Relaxed surfaces of Hf10Sb5Ga2Cu (Cm)

Miller indices refer to the conventional cell with roughly a = 8.4 Å, b = 14.6 Å, c = 5.7 Å, beta = 90.1°. A slab's termination, or an adsorbate's site, needn't be the most stable one. Unless it was free, the lattice is the bulk crystal's, which may come from another functional.

A (010) slab (2 Cu, 4 Ga, 20 Hf and 10 Sb atoms), relaxed in r2SCAN+rVV10:
36
Lattice="5.7111 0 0 0.0112 8.4559 0 0 0 28.0663" pbc="T T F"
Sb 1.429 1.7 7.376
Sb 4.288 6.73 7.424
Hf 2.885 4.19 8.082
Hf 5.694 4.192 8.09
Hf 4.271 1.279 8.407
Hf 1.449 7.317 8.405
Cu 2.94 8.442 10.288
Ga 5.656 8.45 10.297
Hf 1.462 2.222 10.365
Ga 4.296 3.251 10.405
Sb 1.431 5.169 10.398
Hf 4.272 6.124 10.378
Hf 4.267 1.181 12.272
Hf 1.447 7.376 12.273
Hf 2.876 4.22 12.789
Hf 5.7 4.221 12.795
Sb 1.425 1.654 13.231
Sb 4.291 6.839 13.198
Sb 1.43 5.882 14.835
Sb 4.285 2.611 14.868
Hf 2.881 8.448 15.277
Hf 5.705 8.449 15.271
Hf 1.442 3.148 15.793
Hf 4.273 5.409 15.795
Sb 1.425 0.941 17.669
Hf 4.266 1.896 17.688
Hf 1.468 6.45 17.701
Ga 4.301 7.479 17.661
Cu 2.934 4.214 17.778
Ga 5.651 4.222 17.77
Hf 1.443 3.089 19.661
Hf 4.277 5.507 19.659
Hf 2.891 8.418 19.984
Hf 5.7 8.42 19.976
Sb 4.282 2.502 20.643
Sb 1.435 5.928 20.69

A (110) slab (2 Cu, 4 Ga, 20 Hf and 10 Sb atoms), relaxed in r2SCAN+rVV10 with the first 14 atoms held:
36
Lattice="5.7111 0 0 0.0056 8.4771 0 0 0 27.7377" pbc="T T F"
Sb 4.296 1.604 12.039
Sb 1.445 6.774 11.956
Hf 2.887 4.223 12.377
Hf 5.711 4.225 12.376
Hf 4.285 7.273 12.823
Hf 1.457 1.067 12.909
Sb 1.443 3.253 14.835
Hf 1.462 6.206 14.829
Cu 2.945 8.427 14.829
Ga 5.681 8.428 14.83
Hf 4.283 2.222 14.938
Sb 4.301 5.184 14.857
Hf 1.479 1.059 16.756
Hf 4.288 7.381 16.848
Ga 0.057 4.138 7.064
Cu 2.802 4.157 7.291
Sb 4.268 1.128 7.431
Sb 1.467 7.258 7.383
Hf 1.405 1.807 7.709
Hf 4.325 6.407 7.86
Hf 4.295 3.314 9.427
Hf 1.443 5.22 9.421
Hf 2.884 8.401 9.93
Hf 5.715 8.405 9.934
Sb 1.432 2.533 10.405
Ga 4.299 5.86 10.451
Hf 0.009 4.107 17.344
Hf 2.888 4.11 17.365
Ga 4.302 1.585 17.571
Sb 1.45 6.765 17.581
Hf 0.002 0.008 19.46
Hf 2.902 0.005 19.479
Hf 4.307 3.011 19.88
Sb 1.45 2.502 20.025
Hf 1.462 5.325 19.96
Sb 4.316 5.904 19.998

A (001) slab (2 Cu, 4 Ga, 20 Hf and 10 Sb atoms), relaxed in r2SCAN+rVV10 with the first 18 atoms held:
36
Lattice="8.456 0 0 4.228 7.3475 0 0 0 24.9814" pbc="T T F"
Hf 6.133 0 10.341
Hf 1.218 1.914 10.34
Hf 5.446 5.433 10.34
Ga 3.286 0 10.361
Sb 6.853 2.825 10.357
Sb 2.625 4.522 10.357
Ga 8.45 0 11.735
Hf 4.226 2.419 11.77
Hf 8.454 4.928 11.77
Hf 2.217 0 13.246
Sb 5.135 0 13.214
Hf 7.343 1.925 13.228
Sb 1.647 2.859 13.211
Sb 5.874 4.488 13.211
Hf 11.571 5.422 13.228
Cu 8.453 0 14.71
Hf 4.23 2.421 14.657
Hf 8.458 4.927 14.657
Sb 5.135 0 7.37
Sb 1.658 2.881 7.357
Sb 5.886 4.466 7.357
Hf 7.409 1.826 7.718
Hf 3.181 5.521 7.718
Hf 2.109 0 7.794
Hf 4.234 2.418 8.833
Hf 8.462 4.929 8.833
Cu 8.428 0 9.088
Ga 3.36 0 15.716
Hf 6.182 0 15.943
Hf 1.225 1.851 15.99
Hf 5.453 5.497 15.99
Sb 6.833 2.851 16.445
Sb 2.605 4.496 16.445
Hf 4.028 1.975 17.44
Hf 8.256 5.373 17.44
Ga 2.171 0 18.022

A (13-2) slab (5 Cu, 10 Ga, 50 Hf and 25 Sb atoms), relaxed in r2SCAN+rVV10 with the first 24 atoms held:
90
Lattice="10.2246 0 0 -0.0256 14.6583 0 0 0 25.76" pbc="T T F"
Hf 8.117 1.939 11.119
Hf 8.085 12.751 11.106
Sb 2.89 0.041 11.157
Sb 6.387 7.351 12.235
Hf 1.085 5.34 12.348
Hf 1.176 9.364 12.281
Sb 5.806 2.875 12.632
Sb 5.779 11.802 12.643
Hf 0.424 0.127 12.798
Hf 2.832 2.48 12.898
Hf 7.999 4.895 12.895
Ga 2.823 7.347 12.855
Hf 7.95 9.809 12.923
Hf 2.857 12.222 12.869
Hf 5.343 0.018 12.967
Cu 8.015 0.018 12.955
Ga 10.141 2.874 13.162
Sb 10.118 11.886 13.162
Hf 4.582 5.428 13.473
Sb 9.586 7.376 13.525
Hf 4.588 9.275 13.486
Sb 2.884 0.027 14.603
Hf 7.898 2.041 14.648
Hf 7.781 12.675 14.716
Sb 2.976 7.322 7.484
Ga 10.123 7.363 7.503
Sb 2.48 2.805 7.737
Sb 2.495 11.9 7.728
Hf 8.307 5.436 7.917
Hf 8.305 9.248 7.921
Sb 6.842 11.84 8.149
Cu 4.885 0.008 8.189
Hf 9.744 2.508 8.196
Hf 4.58 4.86 8.164
Hf 4.502 9.802 8.247
Hf 9.796 12.202 8.219
Hf 7.586 0.167 8.264
Ga 6.92 2.952 8.349
Hf 2.143 0.026 8.392
Sb 6.28 7.358 8.546
Hf 1.273 5.339 8.853
Hf 1.33 9.357 8.891
Hf 4.66 2.02 9.811
Sb 9.923 0.021 9.863
Hf 4.576 12.654 9.906
Sb 9.307 4.436 10.396
Hf 6.348 4.934 10.448
Hf 8.864 7.333 10.44
Hf 3.938 7.467 10.415
Sb 9.301 10.225 10.385
Ga 6.339 0.005 10.507
Hf 1.247 2.456 10.545
Hf 6.307 9.784 10.477
Hf 1.279 12.233 10.516
Cu 1.322 7.332 10.635
Sb 3.413 4.548 10.799
Ga 3.425 10.212 10.821
Sb 2.274 4.463 14.978
Sb 2.288 10.213 14.991
Ga 9.566 0.022 15.197
Hf 4.478 2.455 15.243
Cu 4.379 7.351 15.249
Hf 9.605 4.923 15.305
Hf 7.055 7.465 15.291
Hf 9.551 9.793 15.318
Hf 4.486 12.25 15.254
Sb 6.611 4.534 15.424
Hf 1.762 7.346 15.353
Ga 6.604 10.239 15.385
Sb 6.085 0.053 15.886
Hf 1.069 12.751 15.927
Hf 1.056 1.974 15.972
Hf 4.489 9.438 16.9
Hf 4.357 5.3 16.963
Sb 9.644 7.345 17.225
Hf 3.653 0.149 17.399
Hf 8.418 0.026 17.475
Hf 6.151 12.21 17.535
Hf 6.043 2.505 17.611
Hf 1.21 4.832 17.64
Hf 1.136 9.812 17.603
Cu 0.958 0.04 17.711
Sb 9.034 2.932 17.693
Sb 9.09 11.798 17.713
Ga 3.22 2.839 17.843
Hf 7.57 9.262 17.79
Hf 7.585 5.507 17.893
Sb 3.21 11.969 18.037
Sb 2.736 7.391 18.262
Ga 5.746 7.37 18.282
